Relaxed structures from a DFT study of an O vacancy holding one H in amorphous In-Zn oxide (In:Zn = 1:5)

They can include metastable forms and reference structures, such as a clean host or a free molecule. Learned potentials proposed many of the starting structures, and made any amorphous part.

A periodic cell (HIn12O77Zn60, charge +1), relaxed in r2SCAN:
150
Lattice="12.2446 0 0 0 12.2446 0 0 0 12.2446" pbc="T T T"
O 9.219 11.156 0.03
Zn 7.425 10.328 0.384
O 5.793 11.178 0.412
In 9.659 6.143 0.522
Zn 7.735 3.208 0.56
O 3.948 7.888 0.739
In 5.893 0.994 0.928
Zn 11.889 1.655 0.901
O 5.703 3.149 0.952
O 0.664 6.981 1.059
O 10.107 8.106 1.095
O 0.801 0.105 1.279
O 1.016 3.018 1.34
Zn 3.979 11.045 1.299
In 5.75 6.814 1.58
Zn 11.861 8.658 1.56
O 1.371 9.693 1.646
O 3.898 0.802 1.728
Zn 2.265 7.932 1.669
Zn 0.303 5.062 1.786
O 7.819 6.322 1.81
Zn 2.152 1.553 1.931
O 10.407 1.214 2.045
O 4.107 5.393 1.989
Zn 8.47 8.237 2.144
In 9.687 11.402 2.087
O 10.557 5.163 2.195
O 7.977 10.097 2.272
O 8.283 3.112 2.438
Zn 10.231 3.235 2.52
Zn 4.956 3.741 2.652
O 11.168 10.088 2.849
O 6.319 0.581 3.049
O 4.522 10.595 3.108
Zn 7.951 4.906 3.172
In 0.838 11.158 3.163
Zn 6.52 10.837 3.253
O 1.101 5.008 3.546
Zn 2.831 5.714 3.499
O 2.648 7.678 3.548
O 5.775 7.681 3.483
Zn 7.916 1.541 3.593
O 2.219 0.518 3.757
Zn 4.185 8.842 3.82
In 4.302 0.462 3.913
Zn 10.333 6.25 3.871
O 6.228 4.629 4.042
O 9.065 7.818 3.974
O 9.051 12.227 3.972
Zn 10.698 1.054 4.057
O 4.351 2.647 4.287
O 11.058 2.924 4.273
Zn 10.498 9.07 4.392
O 11.64 7.44 4.725
Zn 1.217 8.186 4.702
Zn 7.354 8.23 4.706
O 11.988 12.161 4.695
O 9.135 4.997 4.822
Zn 5.4 6.223 4.779
Zn 0.333 4.013 4.937
O 1.331 10.108 5.038
O 7.082 10.114 4.989
Zn 6.127 3.033 5.163
Zn 1.3 0.917 5.373
O 7.877 2.302 5.421
O 3.686 5.53 5.396
Zn 8.704 11.118 5.513
Zn 9.707 3.273 5.641
O 4.15 8.82 5.792
O 1.5 2.752 6.01
O 4.418 11.764 5.967
In 3.433 3.511 6.09
Zn 7.824 5.342 6.099
O 6.756 6.939 6.076
O 10.252 10.011 6.068
Zn 2.912 10.365 6.104
Zn 5.615 10.133 6.196
Zn 12.059 10.885 6.28
Zn 3.365 7.134 6.503
O 11.752 4.745 6.6
O 1.439 7.644 6.612
In 11.815 6.763 6.747
O 5.331 2.321 6.938
Zn 7.242 1.401 7.055
O 0.662 0.237 7.176
O 10.289 2.307 7.231
O 8.189 11.917 7.175
Zn 12.221 2.107 7.312
O 7.315 4.467 7.649
Zn 4.74 0.446 7.73
H 10.259 7.39 7.652
Zn 10.17 9.184 7.824
O 6.279 9.292 7.836
Zn 6.812 7.45 7.904
Zn 9.535 0.711 8.133
O 3.528 4.187 8.149
O 2.834 10.172 8.102
O 12.078 9.733 8.165
Zn 5.592 3.777 8.303
Zn 8.866 3.501 8.367
O 3.544 7.351 8.443
Zn 1.879 11.839 8.521
Zn 11.994 4.574 8.575
In 1.545 8.501 8.596
Zn 4.474 9.127 8.596
Zn 7.506 10.676 8.604
O 3.238 0.958 8.8
O 7.989 1.871 8.83
O 0.662 6.322 8.969
Zn 2.561 2.755 9.098
O 0.572 2.864 9.053
O 6.041 11.928 9.079
O 10.135 4.635 9.241
Zn 2.74 5.73 9.164
O 9.066 9.664 9.299
Zn 9.338 6.374 9.534
O 7.44 6.726 9.538
O 10.496 0.191 9.662
Zn 11.547 10.842 9.661
Zn 12.034 1.403 10.114
Zn 6.644 1.524 10.162
O 5.901 3.583 10.183
O 1.071 12.165 10.346
O 5.085 9.248 10.433
Zn 6.918 5.111 10.728
O 1.699 8.479 10.698
Zn 5.251 11.237 10.744
Zn 3.052 0.648 10.855
O 10.447 7.116 10.893
Zn 6.4 7.898 10.861
Zn 10.421 3.859 11.048
O 2.738 2.638 11.093
O 2.365 5.484 11.082
In 0.442 6.754 11.149
O 4.984 1.067 11.195
In 9.696 9.134 11.337
Zn 9.416 0.646 11.37
Zn 3.447 8.917 11.395
O 11.627 9.905 11.362
O 10.852 2.057 11.536
Zn 4.583 3.055 11.526
O 8.63 4.598 11.723
Zn 1.396 3.811 11.797
O 11.93 4.838 11.838
O 5.683 6.226 11.777
O 3.179 10.954 11.77
O 7.699 1.451 11.926
O 7.763 8.539 12.025
In 1.085 10.821 12.068
Zn 3.743 5.977 12.239

A periodic cell (HIn12O77Zn60, charge +1), relaxed in HSE06:
150
Lattice="12.2446 0 0 0 12.2446 0 0 0 12.2446" pbc="T T T"
Zn 3.738 6.001 0.003
O 9.234 11.157 0.04
Zn 7.441 10.336 0.389
O 5.805 11.184 0.408
In 9.63 6.161 0.533
Zn 7.729 3.203 0.56
O 3.938 7.893 0.749
In 5.888 0.991 0.924
Zn 11.892 1.659 0.904
O 5.698 3.136 0.954
O 0.657 7.004 1.038
O 10.091 8.108 1.091
O 0.797 0.106 1.294
O 1.025 3.008 1.34
Zn 3.995 11.056 1.296
Zn 11.851 8.693 1.495
In 5.734 6.806 1.593
O 1.376 9.714 1.649
O 3.906 0.804 1.731
Zn 2.248 7.947 1.676
Zn 0.284 5.09 1.773
O 7.799 6.334 1.818
Zn 2.151 1.541 1.942
O 10.397 1.213 2.03
O 4.112 5.394 2.004
In 9.692 11.398 2.087
O 10.538 5.175 2.183
Zn 8.471 8.248 2.151
O 7.98 10.107 2.273
O 8.279 3.115 2.436
Zn 10.219 3.246 2.529
Zn 4.961 3.739 2.659
O 11.169 10.095 2.837
O 6.312 0.585 3.042
O 4.529 10.595 3.111
Zn 7.943 4.904 3.174
In 0.84 11.152 3.166
Zn 6.525 10.843 3.258
O 1.089 5.01 3.527
Zn 2.817 5.719 3.506
O 2.639 7.681 3.55
O 5.774 7.676 3.48
Zn 7.918 1.53 3.58
O 2.236 0.494 3.754
Zn 4.185 8.837 3.814
In 4.307 0.456 3.907
Zn 10.322 6.259 3.867
Zn 10.713 1.046 4.024
O 9.062 7.829 3.977
O 9.059 12.224 3.96
O 6.229 4.622 4.059
O 4.346 2.639 4.301
O 11.05 2.917 4.269
Zn 10.508 9.068 4.386
O 11.637 7.437 4.727
Zn 1.212 8.191 4.709
Zn 7.351 8.233 4.71
O 12.006 12.17 4.673
O 9.137 4.996 4.818
Zn 5.403 6.22 4.78
Zn 0.329 4.011 4.923
O 1.329 10.111 5.035
O 7.086 10.117 4.994
Zn 6.121 3.02 5.174
Zn 1.315 0.918 5.36
O 7.872 2.287 5.407
O 3.686 5.526 5.397
Zn 8.71 11.126 5.512
Zn 9.688 3.251 5.62
O 4.148 8.814 5.785
O 1.513 2.755 5.987
O 4.415 11.764 5.963
In 3.432 3.516 6.088
Zn 7.824 5.354 6.09
O 6.758 6.943 6.08
O 10.27 10.023 6.058
Zn 2.915 10.354 6.105
Zn 5.61 10.131 6.187
Zn 12.066 10.9 6.265
Zn 3.349 7.137 6.502
O 11.777 4.754 6.599
O 1.422 7.644 6.623
In 11.812 6.759 6.734
O 5.333 2.308 6.943
Zn 7.26 1.407 7.06
O 0.666 0.243 7.159
O 10.285 2.314 7.226
O 8.205 11.919 7.178
Zn 12.223 2.116 7.291
O 7.324 4.445 7.62
H 10.288 7.389 7.625
Zn 4.729 0.443 7.733
Zn 10.197 9.221 7.829
O 6.263 9.295 7.836
Zn 6.809 7.463 7.906
Zn 9.542 0.721 8.147
O 3.524 4.171 8.137
O 2.821 10.159 8.099
O 12.09 9.745 8.199
Zn 5.603 3.767 8.3
Zn 8.874 3.502 8.363
O 3.538 7.343 8.436
Zn 1.863 11.827 8.517
Zn 11.988 4.576 8.575
In 1.538 8.493 8.597
Zn 4.46 9.118 8.6
Zn 7.507 10.674 8.59
O 3.224 0.938 8.804
O 7.996 1.873 8.835
O 0.564 2.855 9.037
O 0.669 6.311 8.981
Zn 2.552 2.742 9.091
O 6.047 11.931 9.08
Zn 2.736 5.725 9.165
O 10.134 4.63 9.256
O 9.067 9.647 9.3
O 7.431 6.717 9.535
Zn 9.329 6.358 9.57
O 10.493 0.177 9.672
Zn 11.573 10.841 9.712
Zn 12.022 1.402 10.102
Zn 6.654 1.516 10.168
O 5.904 3.586 10.181
O 1.046 12.144 10.345
O 5.071 9.244 10.433
Zn 6.902 5.118 10.744
O 1.699 8.45 10.681
Zn 5.259 11.229 10.742
Zn 3.056 0.644 10.847
O 10.446 7.113 10.912
Zn 6.397 7.902 10.87
O 2.74 2.625 11.082
Zn 10.432 3.873 11.071
O 2.382 5.471 11.089
In 0.45 6.738 11.145
O 4.988 1.055 11.197
In 9.697 9.132 11.331
Zn 9.425 0.65 11.387
Zn 3.431 8.925 11.4
O 11.635 9.895 11.424
O 10.862 2.061 11.534
Zn 4.59 3.033 11.514
O 8.629 4.612 11.738
Zn 1.418 3.806 11.812
O 11.951 4.839 11.847
O 5.683 6.239 11.798
O 3.167 10.959 11.774
O 7.695 1.445 11.934
O 7.771 8.557 12.003
In 1.087 10.849 12.09

A periodic cell (In12O78Zn60), relaxed in r2SCAN:
150
Lattice="12.2446 0 0 0 12.2446 0 0 0 12.2446" pbc="T T T"
O 9.238 11.13 0.036
Zn 3.691 5.929 0.052
Zn 7.416 10.324 0.368
O 5.768 11.155 0.413
In 9.595 6.127 0.528
Zn 7.716 3.17 0.614
O 3.898 7.847 0.756
In 5.85 0.97 0.925
Zn 11.874 1.665 0.908
O 5.697 3.123 0.977
O 0.65 6.934 1.002
O 10.082 8.093 1.117
O 0.751 0.088 1.279
O 1.026 3.019 1.301
Zn 3.926 11.019 1.298
In 5.726 6.776 1.589
Zn 11.84 8.618 1.56
O 1.296 9.669 1.596
O 3.853 0.763 1.697
Zn 2.215 7.917 1.683
Zn 0.328 5.02 1.772
O 7.804 6.313 1.84
O 10.389 1.221 2.045
Zn 2.125 1.54 1.958
O 4.108 5.343 1.991
In 9.654 11.413 2.103
O 10.578 5.158 2.171
Zn 8.439 8.228 2.173
O 7.949 10.088 2.264
O 8.274 3.146 2.485
Zn 10.216 3.233 2.539
Zn 4.96 3.664 2.729
O 11.129 10.071 2.845
O 6.285 0.569 3.033
O 4.478 10.578 3.105
Zn 6.467 10.826 3.221
In 0.786 11.125 3.162
Zn 7.962 4.94 3.266
O 1.105 5.013 3.546
Zn 2.859 5.686 3.52
O 5.764 7.663 3.483
Zn 7.806 1.595 3.644
O 2.619 7.661 3.553
O 2.177 0.439 3.744
Zn 4.172 8.815 3.82
O 8.992 0.013 3.946
In 4.274 0.483 3.911
Zn 10.37 6.22 3.872
O 9.049 7.787 3.988
Zn 10.639 1.069 4.083
O 6.218 4.568 4.055
O 4.145 2.606 4.163
O 11.097 2.926 4.263
Zn 10.489 9.035 4.385
Zn 7.335 8.255 4.727
O 11.943 12.16 4.695
Zn 5.491 6.189 4.825
O 11.644 7.422 4.781
Zn 1.232 8.137 4.779
Zn 0.422 3.962 4.944
O 9.145 5.058 4.91
O 7.018 10.133 4.97
O 1.266 10.07 5.059
Zn 1.281 0.893 5.367
O 8.035 2.274 5.445
O 3.733 5.504 5.372
Zn 8.64 11.142 5.468
Zn 9.822 3.358 5.689
Zn 6.724 3.655 5.657
O 4.1 8.831 5.79
O 1.578 2.708 6.033
In 3.576 3.434 6.008
O 10.154 10.024 5.997
O 4.37 11.757 5.983
O 6.763 6.977 6.098
Zn 2.862 10.367 6.102
Zn 5.58 10.114 6.216
Zn 11.97 10.876 6.276
Zn 8.411 5.994 6.459
Zn 3.425 7.098 6.505
O 11.763 4.642 6.598
O 1.507 7.541 6.691
In 11.78 6.676 6.786
O 5.413 2.33 6.884
Zn 7.202 1.321 6.953
O 0.64 0.198 7.182
O 8.167 11.883 7.177
Zn 0.024 2.113 7.316
O 10.334 2.289 7.253
O 7.354 4.479 7.355
O 9.767 7.086 7.458
Zn 4.746 0.454 7.721
Zn 9.905 9.053 7.66
O 6.222 9.302 7.861
Zn 6.314 7.303 7.963
O 11.875 9.667 8.045
Zn 9.489 0.747 8.108
O 3.642 4.142 8.108
O 2.721 10.089 8.121
Zn 8.838 3.5 8.294
Zn 5.682 3.733 8.302
O 4.234 7.128 8.317
Zn 11.931 4.55 8.616
In 1.293 8.524 8.579
Zn 4.398 9.184 8.62
Zn 7.469 10.645 8.605
Zn 1.839 11.836 8.555
O 7.906 1.9 8.745
O 3.227 0.953 8.754
O 0.295 6.467 8.906
Zn 2.576 2.775 9.034
O 0.587 2.873 9.072
O 6.02 11.923 9.103
O 10.057 4.586 9.254
Zn 3.317 5.728 9.258
Zn 9.364 6.464 9.335
O 9.137 9.766 9.316
O 7.361 6.664 9.504
Zn 11.113 10.704 9.514
O 10.457 0.23 9.651
Zn 12.019 1.381 10.102
Zn 6.646 1.489 10.15
O 5.948 3.595 10.177
O 1.155 0.028 10.399
O 5.045 9.223 10.445
O 1.746 8.349 10.588
Zn 3.04 0.7 10.841
Zn 6.968 5.127 10.752
Zn 6.38 7.858 10.822
Zn 5.201 11.213 10.755
O 2.438 5.516 10.945
O 10.344 7.048 10.919
O 2.799 2.704 11.04
Zn 10.377 3.846 11.038
In 0.402 6.714 11.082
O 4.961 1.061 11.189
O 11.634 9.849 11.202
Zn 9.413 0.643 11.396
Zn 3.409 8.887 11.422
In 9.685 9.07 11.375
O 10.844 2.046 11.537
Zn 4.63 3.077 11.532
Zn 1.395 3.778 11.705
O 11.979 4.784 11.725
O 8.611 4.54 11.781
O 5.655 6.196 11.792
O 3.129 10.884 11.779
O 7.678 1.422 11.923
O 7.727 8.532 12.002
In 1.008 10.856 12.016

A periodic cell (HIn12O77Zn60, net moment 1 μB), relaxed in r2SCAN:
150
Lattice="12.2446 0 0 0 12.2446 0 0 0 12.2446" pbc="T T T"
Zn 3.796 5.973 0.066
O 9.182 11.184 0.062
Zn 7.427 10.179 0.426
O 5.852 11.153 0.39
In 9.529 6.25 0.537
Zn 7.697 3.247 0.664
O 3.965 7.924 0.776
In 5.947 0.98 0.895
Zn 11.925 1.63 0.89
O 5.703 3.147 1.012
O 0.746 6.879 1.037
O 0.82 0.076 1.201
O 10.105 8.143 1.208
O 1.07 3.019 1.325
Zn 4.011 11.042 1.283
Zn 0.38 4.956 1.547
O 3.943 0.794 1.644
In 5.772 6.88 1.642
O 1.234 9.634 1.64
Zn 2.266 7.965 1.675
Zn 2.198 1.503 1.829
O 10.653 5.044 1.936
O 7.85 6.442 1.949
O 4.128 5.411 2.042
Zn 11.856 8.443 1.955
O 10.45 1.249 2.066
In 9.589 11.498 2.116
O 7.966 10.059 2.32
Zn 10.201 3.205 2.439
O 8.267 3.197 2.522
Zn 8.603 8.227 2.496
Zn 5.031 3.748 2.757
O 11.07 10.256 2.87
O 6.33 0.632 3.017
O 4.518 10.632 3.099
In 0.755 11.174 3.108
Zn 6.5 10.89 3.221
Zn 8.099 5.024 3.308
O 0.922 5.097 3.542
Zn 2.793 5.74 3.507
O 5.757 7.777 3.529
O 2.237 0.446 3.623
O 2.636 7.687 3.563
Zn 7.771 1.709 3.732
Zn 11.142 5.91 3.703
Zn 4.137 8.891 3.829
In 4.324 0.537 3.865
O 11.765 7.71 3.879
O 8.973 0.135 3.991
Zn 10.659 1.087 4.118
O 6.311 4.659 4.05
O 4.17 2.663 4.156
O 11.016 2.978 4.272
O 8.928 8.034 4.406
Zn 10.508 9.14 4.402
Zn 0.586 3.519 4.484
O 9.546 5.263 4.633
O 12.034 0.027 4.731
Zn 1.179 8.177 4.747
Zn 5.529 6.263 4.809
Zn 7.121 8.52 4.915
O 1.293 10.107 5.018
O 6.966 10.407 5.042
Zn 1.53 0.753 5.327
O 3.736 5.535 5.331
O 7.941 2.503 5.507
Zn 8.684 11.248 5.536
Zn 9.704 3.502 5.695
Zn 6.623 3.888 5.782
O 4.109 8.867 5.802
O 1.578 2.692 5.893
Zn 8.915 6.623 5.876
In 3.579 3.472 5.999
O 6.938 6.949 6.047
O 10.226 10.134 6.029
O 4.278 11.834 5.974
Zn 2.846 10.387 6.124
Zn 12.056 10.891 6.242
Zn 5.525 10.279 6.296
Zn 3.374 7.144 6.458
O 1.387 7.518 6.606
H 9.129 4.63 6.918
Zn 7.129 1.449 6.991
O 5.271 2.295 6.962
O 1 0.045 7.099
O 10.665 2.374 7.134
Zn 0.264 1.808 7.242
In 12.088 6.223 7.24
O 8.252 12.111 7.2
O 6.525 4.719 7.516
O 10.118 7.125 7.464
Zn 4.734 0.467 7.747
Zn 10.097 9.084 7.659
O 6.328 9.36 7.775
Zn 6.285 6.716 7.863
Zn 9.487 1.105 8.112
O 3.321 4.122 8.095
O 11.988 9.81 8.074
O 2.853 10.02 8.143
Zn 8.259 4.068 8.25
O 4.208 7.034 8.265
Zn 11.233 3.769 8.417
Zn 5.229 3.658 8.482
Zn 4.584 9.019 8.544
Zn 7.566 10.696 8.51
O 7.914 2.223 8.682
In 1.348 8.645 8.662
Zn 1.956 11.72 8.674
O 3.259 0.913 8.86
O 0.509 2.721 9.006
O 0.9 6.558 9.043
Zn 2.486 2.68 9.099
O 6.142 12.029 9.071
Zn 2.931 5.796 9.159
Zn 9.417 6.577 9.331
O 9.203 9.784 9.262
O 9.86 4.605 9.356
O 7.43 6.6 9.495
Zn 11.038 10.828 9.463
O 10.386 0.356 9.616
Zn 6.696 1.602 10.117
Zn 12.038 1.3 10.2
O 5.873 3.609 10.264
O 5.126 9.252 10.405
O 1.158 12.199 10.411
Zn 6.462 7.871 10.728
Zn 5.365 11.245 10.701
Zn 6.943 5.126 10.798
O 1.72 8.575 10.759
Zn 3.091 0.608 10.936
O 10.458 7.101 10.917
O 2.499 5.519 11.046
O 2.78 2.615 11.085
Zn 10.36 3.909 11.148
O 11.58 9.993 11.12
O 5.029 1.058 11.186
In 0.492 6.757 11.169
Zn 9.409 0.675 11.405
Zn 3.519 8.944 11.415
In 9.76 9.131 11.424
O 10.86 2.082 11.569
Zn 4.591 3.037 11.619
O 12.056 4.773 11.638
Zn 1.448 3.794 11.653
O 8.591 4.616 11.845
O 3.168 10.923 11.806
O 7.715 1.53 11.9
O 5.736 6.271 11.851
O 7.829 8.484 11.909
In 1.037 10.705 12.004

A periodic cell (HIn12O77Zn60, net moment 1 μB), relaxed in HSE06:
150
Lattice="12.2446 0 0 0 12.2446 0 0 0 12.2446" pbc="T T T"
Zn 3.79 6.007 0.06
O 9.21 11.195 0.078
Zn 7.453 10.215 0.427
O 5.86 11.162 0.386
In 9.524 6.253 0.542
Zn 7.692 3.24 0.66
O 3.958 7.929 0.782
In 5.937 0.98 0.891
Zn 11.924 1.635 0.895
O 5.699 3.135 1.008
O 0.748 6.885 1.028
O 0.809 0.074 1.215
O 10.1 8.136 1.205
O 1.075 3.019 1.327
Zn 4.025 11.054 1.281
Zn 0.37 4.965 1.546
O 3.946 0.8 1.647
O 1.222 9.643 1.645
In 5.756 6.865 1.651
Zn 2.255 7.976 1.677
Zn 2.189 1.486 1.837
O 10.645 5.049 1.928
O 7.836 6.45 1.935
O 4.128 5.412 2.043
Zn 11.849 8.444 1.955
O 10.445 1.254 2.062
In 9.601 11.499 2.122
O 7.974 10.075 2.319
O 8.264 3.201 2.519
Zn 10.193 3.213 2.459
Zn 8.592 8.236 2.481
Zn 5.028 3.745 2.757
O 11.07 10.263 2.873
O 6.322 0.638 3.011
O 4.526 10.635 3.101
In 0.754 11.168 3.114
Zn 6.507 10.9 3.224
Zn 8.095 5.032 3.295
O 0.921 5.098 3.54
Zn 2.793 5.745 3.515
O 5.757 7.77 3.519
O 2.248 0.424 3.621
O 2.637 7.69 3.56
Zn 7.774 1.705 3.722
Zn 11.136 5.916 3.694
Zn 4.143 8.89 3.827
In 4.325 0.534 3.855
O 11.765 7.711 3.879
O 8.98 0.136 3.984
O 6.31 4.664 4.047
Zn 10.671 1.084 4.104
O 4.173 2.653 4.166
O 11.022 2.976 4.273
O 8.925 8.032 4.391
Zn 10.504 9.137 4.398
Zn 0.588 3.522 4.479
O 9.544 5.263 4.625
O 12.046 0.03 4.715
Zn 1.179 8.18 4.744
Zn 5.531 6.264 4.807
Zn 7.124 8.511 4.906
O 1.294 10.108 5.016
O 6.972 10.396 5.038
Zn 1.539 0.744 5.321
O 3.74 5.524 5.338
O 7.94 2.499 5.501
Zn 8.687 11.247 5.532
Zn 9.701 3.494 5.689
Zn 6.643 3.892 5.772
O 4.11 8.86 5.798
O 1.592 2.689 5.878
Zn 8.913 6.621 5.867
In 3.584 3.465 5.999
O 10.237 10.133 6.025
O 4.271 11.835 5.972
O 6.938 6.95 6.05
Zn 2.849 10.371 6.132
Zn 12.062 10.892 6.236
Zn 5.523 10.283 6.279
Zn 3.366 7.141 6.462
O 1.379 7.517 6.608
H 9.16 4.64 6.928
Zn 7.136 1.457 6.994
O 5.264 2.288 6.963
O 0.994 0.047 7.091
O 10.668 2.361 7.128
Zn 0.276 1.819 7.228
In 12.076 6.264 7.25
O 8.252 12.11 7.192
O 6.531 4.712 7.506
O 10.123 7.13 7.465
Zn 10.112 9.095 7.665
Zn 4.718 0.469 7.75
O 6.312 9.385 7.774
Zn 6.286 6.698 7.865
Zn 9.487 1.093 8.114
O 3.322 4.106 8.089
O 11.997 9.808 8.092
O 2.84 10.005 8.147
Zn 8.265 4.061 8.249
O 4.206 7.025 8.264
Zn 11.207 3.739 8.421
Zn 5.236 3.658 8.471
Zn 4.582 9.011 8.546
Zn 7.566 10.701 8.501
O 7.921 2.22 8.677
In 1.344 8.644 8.677
Zn 1.936 11.713 8.67
O 3.243 0.895 8.867
O 0.505 2.716 8.995
O 0.887 6.56 9.039
Zn 2.482 2.67 9.102
O 6.148 12.045 9.072
Zn 2.924 5.784 9.153
Zn 9.415 6.57 9.343
O 9.212 9.784 9.266
O 9.863 4.604 9.366
O 7.423 6.599 9.502
Zn 11.037 10.819 9.49
O 10.385 0.352 9.62
Zn 6.702 1.598 10.119
Zn 12.033 1.298 10.188
O 5.877 3.608 10.256
O 5.116 9.255 10.406
O 1.142 12.184 10.415
Zn 6.467 7.884 10.741
Zn 5.374 11.245 10.696
Zn 6.933 5.135 10.812
O 1.721 8.544 10.751
Zn 3.079 0.602 10.934
O 10.455 7.097 10.93
O 2.505 5.513 11.043
O 2.777 2.608 11.082
O 11.584 9.982 11.145
O 5.021 1.045 11.189
Zn 10.369 3.922 11.162
In 0.497 6.75 11.17
Zn 9.419 0.685 11.417
Zn 3.51 8.959 11.421
In 9.769 9.124 11.43
O 10.872 2.088 11.567
Zn 4.599 3.014 11.601
O 12.068 4.781 11.645
Zn 1.463 3.798 11.672
O 3.143 10.922 11.823
O 7.708 1.522 11.903
O 8.591 4.624 11.858
O 5.736 6.287 11.864
O 7.839 8.523 11.895
In 1.024 10.721 12.023

A periodic cell (HIn12O77Zn60, charge -1), relaxed in r2SCAN:
150
Lattice="12.2446 0 0 0 12.2446 0 0 0 12.2446" pbc="T T T"
O 9.131 11.183 0.067
Zn 3.81 5.92 0.154
Zn 7.402 10.186 0.419
O 5.824 11.146 0.369
In 9.547 6.208 0.542
Zn 7.67 3.24 0.635
O 3.939 7.919 0.752
In 5.916 0.973 0.875
Zn 11.934 1.579 0.855
O 5.674 3.144 0.979
O 0.733 6.854 1.018
O 0.812 0.034 1.204
O 10.079 8.124 1.226
O 1.063 2.988 1.315
Zn 3.993 11.02 1.26
Zn 0.355 4.942 1.531
O 3.936 0.772 1.636
In 5.798 6.931 1.595
O 1.201 9.602 1.636
Zn 2.247 7.944 1.657
Zn 2.185 1.466 1.815
O 10.419 1.19 2.001
O 10.627 5.025 1.979
O 7.855 6.395 1.952
Zn 11.837 8.392 1.965
O 4.155 5.423 2.094
In 9.578 11.429 2.109
Zn 10.196 3.149 2.333
O 7.936 10.02 2.322
O 8.262 3.157 2.501
Zn 8.588 8.196 2.496
Zn 5.016 3.72 2.741
O 11.047 10.205 2.909
O 6.324 0.614 3.006
O 4.508 10.617 3.08
In 0.749 11.125 3.108
Zn 6.487 10.873 3.227
Zn 8.086 4.971 3.292
O 0.903 5.099 3.502
Zn 2.759 5.745 3.51
O 5.726 7.793 3.47
O 2.235 0.407 3.596
O 2.598 7.689 3.552
Zn 7.769 1.675 3.724
Zn 11.098 5.84 3.776
Zn 4.094 8.889 3.823
In 4.316 0.503 3.861
O 11.732 7.645 3.897
O 8.973 0.102 3.987
Zn 10.67 1.047 4.024
O 6.299 4.62 4.042
O 4.162 2.629 4.139
O 11.071 2.941 4.141
Zn 0.618 3.524 4.45
O 8.882 7.97 4.41
Zn 10.49 9.068 4.441
O 12.036 0.025 4.694
Zn 5.425 6.234 4.697
O 9.47 5.147 4.753
Zn 1.148 8.139 4.779
Zn 7.053 8.498 4.886
O 1.274 10.083 5.023
O 6.966 10.386 5.047
Zn 1.548 0.775 5.285
O 3.689 5.507 5.324
O 7.963 2.495 5.506
Zn 8.697 11.208 5.542
Zn 9.761 3.359 5.558
Zn 6.698 3.932 5.772
O 4.123 8.853 5.788
O 1.589 2.71 5.855
Zn 8.75 6.596 5.851
In 3.593 3.45 5.987
O 6.743 6.92 5.96
O 4.268 11.797 5.968
O 10.245 10.092 6.051
Zn 2.817 10.32 6.171
Zn 12.065 10.962 6.231
Zn 5.521 10.251 6.312
Zn 3.422 7.13 6.514
O 1.473 7.518 6.609
O 1.029 0.16 7.035
Zn 7.105 1.427 6.975
O 5.28 2.269 6.956
O 10.588 2.421 7.076
Zn 0.234 1.875 7.205
O 8.241 12.097 7.186
In 0.111 6.054 7.282
H 9.08 6.671 7.401
O 6.71 4.69 7.521
Zn 4.674 0.434 7.743
Zn 10.254 9.148 7.732
O 6.309 9.317 7.795
Zn 6.396 6.764 7.861
Zn 9.469 1.123 8.086
O 3.379 4.061 8.095
O 12.137 10.23 8.148
Zn 11.318 3.94 8.175
O 11.186 7.575 8.248
O 2.773 9.921 8.156
O 4.351 6.959 8.265
Zn 5.286 3.665 8.438
Zn 4.519 8.981 8.532
Zn 7.552 10.669 8.504
Zn 8.167 4.047 8.583
In 1.104 8.597 8.638
Zn 1.788 11.628 8.648
O 7.872 2.162 8.691
O 3.179 0.821 8.84
Zn 2.449 2.626 9.05
O 0.465 2.73 8.977
O 1.24 6.487 9.088
O 6.102 11.982 9.058
O 9.858 4.586 9.249
Zn 3.072 5.759 9.213
Zn 9.622 6.642 9.216
O 9.194 9.81 9.275
O 7.497 6.612 9.518
O 10.315 0.437 9.635
Zn 10.974 10.913 9.551
Zn 6.666 1.523 10.107
Zn 12.007 1.344 10.177
O 5.915 3.635 10.235
O 5.079 9.212 10.396
O 1.093 12.201 10.427
Zn 6.459 7.874 10.679
Zn 5.302 11.202 10.685
Zn 6.965 5.17 10.818
O 1.605 8.63 10.786
Zn 3.046 0.571 10.884
O 2.771 2.574 11.039
Zn 10.392 3.916 11.045
O 10.457 7.036 10.991
O 2.579 5.429 11.118
In 0.536 6.715 11.132
O 5.004 1.05 11.156
O 11.483 10.043 11.182
Zn 9.389 0.691 11.437
Zn 3.447 8.903 11.369
In 9.723 9.071 11.418
Zn 4.585 3.033 11.545
O 10.842 2.106 11.586
O 12.069 4.75 11.626
Zn 1.47 3.765 11.657
O 8.613 4.575 11.823
O 3.154 10.907 11.782
O 7.678 1.516 11.897
O 5.737 6.271 11.853
O 7.781 8.475 11.928
In 1.015 10.66 11.98
